Relaxed crystal structures

Ca2FeIrO6 (P21/c), relaxed in r2SCAN:
{"group": "P2_1/n", "cell": {"a": 5.367, "b": 5.49, "c": 7.682, "beta": 89.57}, "sites": [["Ca", "4e", 0.9887, 0.0539, 0.2477], ["Fe", "2c", 0, 0.5, 0], ["Ir", "2b", 0.5, 0, 0], ["O", "4e", 0.0865, 0.476, 0.249], ["O", "4e", 0.6925, 0.29, 0.0445], ["O", "4e", 0.2002, 0.2037, 0.9542]]}

Na2MnIrO6 (R3), relaxed in r2SCAN:
{"group": "R3", "cell": {"a": 5.111, "c": 15.612}, "sites": [["Na", "3a", 0, 0, 0.358], ["Na", "3a", 0, 0, 0.6419], ["Mn", "3a", 0, 0, 0.1636], ["Ir", "3a", 0, 0, 0.8373], ["O", "9b", 0.3216, 0.0422, 0.2348], ["O", "9b", 0.6676, 0.9517, 0.7663]]}

MnFeIrO6 (P-31c), relaxed in r2SCAN:
{"group": "P-31c", "cell": {"a": 4.889, "c": 8.508}, "sites": [["Mn", "2b", 0, 0, 0], ["Fe", "2c", "1/3", "2/3", 0.25], ["Ir", "2d", "2/3", "1/3", 0.25], ["O", "12i", 0.3305, -0.0018, 0.124]]}

K2MnIrO6 (R3), relaxed in r2SCAN:
{"group": "R3", "cell": {"a": 5.193, "c": 17.957}, "sites": [["K", "3a", 0, 0, 0.358], ["K", "3a", 0, 0, 0.6445], ["Mn", "3a", 0, 0, 0.1666], ["Ir", "3a", 0, 0, 0.8362], ["O", "9b", 0.3256, 0.0537, 0.227], ["O", "9b", 0.6647, 0.9414, 0.776]]}

MgMnIrO6 (P312), relaxed in r2SCAN:
{"group": "P312", "cell": {"a": 4.945, "c": 4.463}, "sites": [["Mg", "1a", 0, 0, 0], ["Mn", "1d", "1/3", "2/3", 0.5], ["Ir", "1f", "2/3", "1/3", 0.5], ["O", "6l", 0.3498, 0.994, 0.2693]]}

CdMnIrO6 (P-31c), relaxed in r2SCAN:
{"group": "P-31c", "cell": {"a": 5.038, "c": 9.555}, "sites": [["Cd", "2b", 0, 0, 0], ["Mn", "2c", "1/3", "2/3", 0.25], ["Ir", "2d", "2/3", "1/3", 0.25], ["O", "12i", 0.3656, 0.9937, 0.1416]]}

BaMnIrO6 (P312), relaxed in r2SCAN:
{"group": "P312", "cell": {"a": 5.109, "c": 5.736}, "sites": [["Ba", "1a", 0, 0, 0], ["Mn", "1d", "1/3", "2/3", 0.5], ["Ir", "1f", "2/3", "1/3", 0.5], ["O", "6l", 0.3799, 0.9943, 0.3165]]}
